Relaxed structures: P21/m Bi2In4S9(100) on Pm-3m LaAlO3(110)

1 cell of Bi2In4S9(100) on 3 of LaAlO3(110), with [010] along [001]; the film is strained by −1.4% and −3.8% in the plane and +2.3% along its normal. The learned potential PET-MAD placed the film on the substrate, for up to three pairs of terminations. DFT then relaxed up to 6 Å on each side of the interface, with the rest of the substrate held and the rest of the film rigid, and the same atoms of each slab alone.

The strained slab of P21/m Bi2In4S9(100) alone (8 Bi, 16 In and 36 S atoms), relaxed in r2SCAN+rVV10:
60
Lattice="3.7748 0 0 0 16.0153 0 0 0 38.4" pbc="T T F"
S 3.274 10.556 6.674
S 1.389 6.756 7.152
In 3.276 8.154 7.706
In 1.387 11.197 8.137
S 1.385 13.555 8.831
S 1.385 9.181 9.589
S 3.272 0.494 10.431
In 3.272 13.896 10.512
In 1.383 10.098 11.922
S 3.271 11.723 11.864
Bi 1.381 5.97 12.017
Bi 1.384 0.871 12.279
S 3.269 4.149 12.371
S 3.27 8.214 12.502
S 1.384 14.323 12.481
S 3.272 0.216 14.546
S 1.381 6.265 14.62
S 1.383 10.397 14.627
Bi 3.27 13.656 14.728
In 3.269 4.474 15.116
Bi 3.272 8.615 15.117
S 1.383 2.835 15.197
In 1.389 0.717 16.522
S 1.384 14.142 16.578
S 3.272 4.97 17.681
S 1.385 8.273 17.734
S 3.27 11.431 17.779
S 3.276 0.853 18.225
In 1.385 6.098 19.111
In 1.383 12.329 19.065
In 3.273 3.005 19.343
In 3.272 9.232 19.284
S 1.387 14.482 20.18
S 1.385 3.912 20.625
S 3.272 7.062 20.659
S 1.385 10.36 20.716
S 3.273 1.201 21.826
In 3.273 14.629 21.884
S 3.273 12.499 23.194
Bi 1.385 6.73 23.279
In 1.386 10.86 23.277
Bi 1.389 1.673 23.684
S 3.272 4.947 23.769
S 3.275 9.068 23.778
S 1.384 15.114 23.857
S 3.272 1.001 25.912
S 1.385 7.111 25.894
S 1.382 11.168 26.03
Bi 3.268 14.449 26.107
Bi 3.271 9.357 26.38
S 1.385 3.602 26.535
In 3.272 5.233 26.466
In 1.386 1.432 27.881
S 1.382 14.837 27.955
S 3.273 6.148 28.809
S 3.272 1.767 29.57
In 3.275 4.126 30.253
In 1.385 7.168 30.667
S 3.273 8.553 31.265
S 1.388 4.779 31.714
